Relaxed structures from a DFT study of Cl in place of one Ni atom 3.8 Å below the Si-terminated NiSi2(111) surface

They can include metastable forms, forms that only their symmetry keeps from distorting, and reference structures, such as a clean host or a free molecule. Many lattices were held, and may come from another functional. Learned potentials proposed many of the starting structures, and made any amorphous part.

A slab (1 Cl, 15 Ni and 32 Si atoms), relaxed in rev-vdW-DF2 with the first 16 atoms held:
48
Lattice="7.6835 0 0 -3.8417 6.6541 0 0 0 24.5" pbc="T T F"
Si 0 2.218 5.5
Si 3.842 2.218 5.5
Si -1.921 5.545 5.5
Si 1.921 5.545 5.5
Ni 1.921 1.109 6.284
Ni 5.763 1.109 6.284
Ni 0 4.436 6.284
Ni 3.842 4.436 6.284
Si 0 0 7.068
Si 3.842 0 7.068
Si -1.921 3.327 7.068
Si 1.921 3.327 7.068
Si 1.921 1.109 8.637
Si 5.763 1.109 8.637
Si 0 4.436 8.637
Si 3.842 4.436 8.637
Ni 3.846 0.001 9.414
Ni 7.674 0.006 9.446
Ni 1.927 3.324 9.415
Ni 5.764 3.323 9.414
Si 0.004 2.233 10.231
Si 3.847 2.215 10.213
Si -1.917 5.542 10.208
Si 1.91 5.534 10.231
Si 7.667 0.01 11.811
Si -1.919 3.33 11.772
Si 1.93 3.322 11.777
Si -0.002 6.649 11.772
Ni 3.844 2.216 12.545
Ni -1.927 5.548 12.534
Ni 0.006 2.258 12.594
Ni 1.89 5.52 12.593
Si 1.922 1.099 13.314
Si 5.767 1.106 13.314
Si 3.849 4.439 13.313
Si -0.024 4.449 13.459
Si 3.929 2.165 14.958
Si 0.041 2.287 14.994
Si -1.762 5.445 14.961
Si 1.875 5.477 14.995
Ni 1.986 1.052 15.592
Ni 5.842 1.067 15.613
Ni 3.908 4.404 15.591
Si 1.945 3.307 16.253
Si -3.778 6.614 16.337
Si -1.885 3.298 16.407
Si 0.049 6.632 16.408
Cl 1.486 3.567 18.271

A slab (1 Cl, 15 Ni and 32 Si atoms), relaxed in rev-vdW-DF2 with the first 16 atoms held:
48
Lattice="7.6835 0 0 -3.8417 6.6541 0 0 0 24.5" pbc="T T F"
Si 0 2.218 5.5
Si 3.842 2.218 5.5
Si -1.921 5.545 5.5
Si 1.921 5.545 5.5
Ni 1.921 1.109 6.284
Ni 5.763 1.109 6.284
Ni 0 4.436 6.284
Ni 3.842 4.436 6.284
Si 0 0 7.068
Si 3.842 0 7.068
Si -1.921 3.327 7.068
Si 1.921 3.327 7.068
Si 1.921 1.109 8.637
Si 5.763 1.109 8.637
Si 0 4.436 8.637
Si 3.842 4.436 8.637
Ni 7.649 0.02 9.338
Ni 1.933 3.323 9.426
Ni -0.005 6.641 9.434
Ni -1.928 3.346 9.474
Si 0 2.231 10.232
Si 1.959 5.543 10.231
Si 3.868 2.173 10.274
Si -1.939 5.565 10.383
Si 0.078 0.06 11.631
Si 2.019 3.254 11.755
Si 0.148 6.412 11.812
Si 5.741 3.327 11.897
Ni 3.866 1.911 12.629
Ni 0.054 2.256 12.607
Ni 2.275 5.426 12.571
Si 0.237 4.463 13.336
Si 5.902 0.993 13.369
Si 3.908 4.092 13.439
Cl -2.216 6.083 13.63
Si 1.959 1.557 13.733
Si 2.105 5.503 14.98
Si 3.967 2.139 15.139
Si 0.119 2.217 15.166
Ni 5.921 1.049 15.697
Ni 0.13 4.47 15.682
Ni 3.938 4.346 15.832
Si -1.826 5.579 15.782
Ni 2.047 1.199 16.135
Si -1.787 3.229 16.55
Si 4.067 0.014 16.616
Si 1.986 3.428 16.599
Si -3.824 6.629 16.756

A slab (1 Cl, 15 Ni and 32 Si atoms), relaxed in rev-vdW-DF2 with the first 16 atoms held:
48
Lattice="7.6835 0 0 -3.8417 6.6541 0 0 0 24.5" pbc="T T F"
Si 0 2.218 5.5
Si 3.842 2.218 5.5
Si -1.921 5.545 5.5
Si 1.921 5.545 5.5
Ni 1.921 1.109 6.284
Ni 5.763 1.109 6.284
Ni 0 4.436 6.284
Ni 3.842 4.436 6.284
Si 0 0 7.068
Si 3.842 0 7.068
Si -1.921 3.327 7.068
Si 1.921 3.327 7.068
Si 1.921 1.109 8.637
Si 5.763 1.109 8.637
Si 0 4.436 8.637
Si 3.842 4.436 8.637
Ni 3.857 0.016 9.36
Ni 7.661 0.007 9.421
Ni 1.93 3.337 9.428
Ni -1.917 3.348 9.501
Si 3.797 2.186 10.248
Si 0.077 2.162 10.28
Si -1.929 5.599 10.269
Si 1.893 5.568 10.267
Si 3.698 0.01 11.741
Si 5.811 2.722 11.699
Si 1.887 3.266 11.77
Si 3.905 6.37 11.853
Ni 1.698 5.573 12.599
Ni 0.199 1.863 12.7
Ni 3.752 2.187 12.665
Cl -1.57 4.391 13.036
Si 3.573 4.443 13.393
Si 5.766 1.058 13.476
Si 2.048 0.869 13.628
Si 0.478 4.08 13.688
Si 3.846 2.35 15.065
Si 1.947 5.709 15.104
Si 0.105 2.251 15.182
Si -1.823 5.832 15.343
Ni 3.908 4.643 15.677
Ni 5.794 1.263 15.77
Ni 0.084 4.585 15.893
Ni 2.006 1.348 16.114
Si -1.89 3.477 16.472
Si 2.055 3.552 16.619
Si 0.041 0.149 16.651
Si 3.947 0.165 16.672
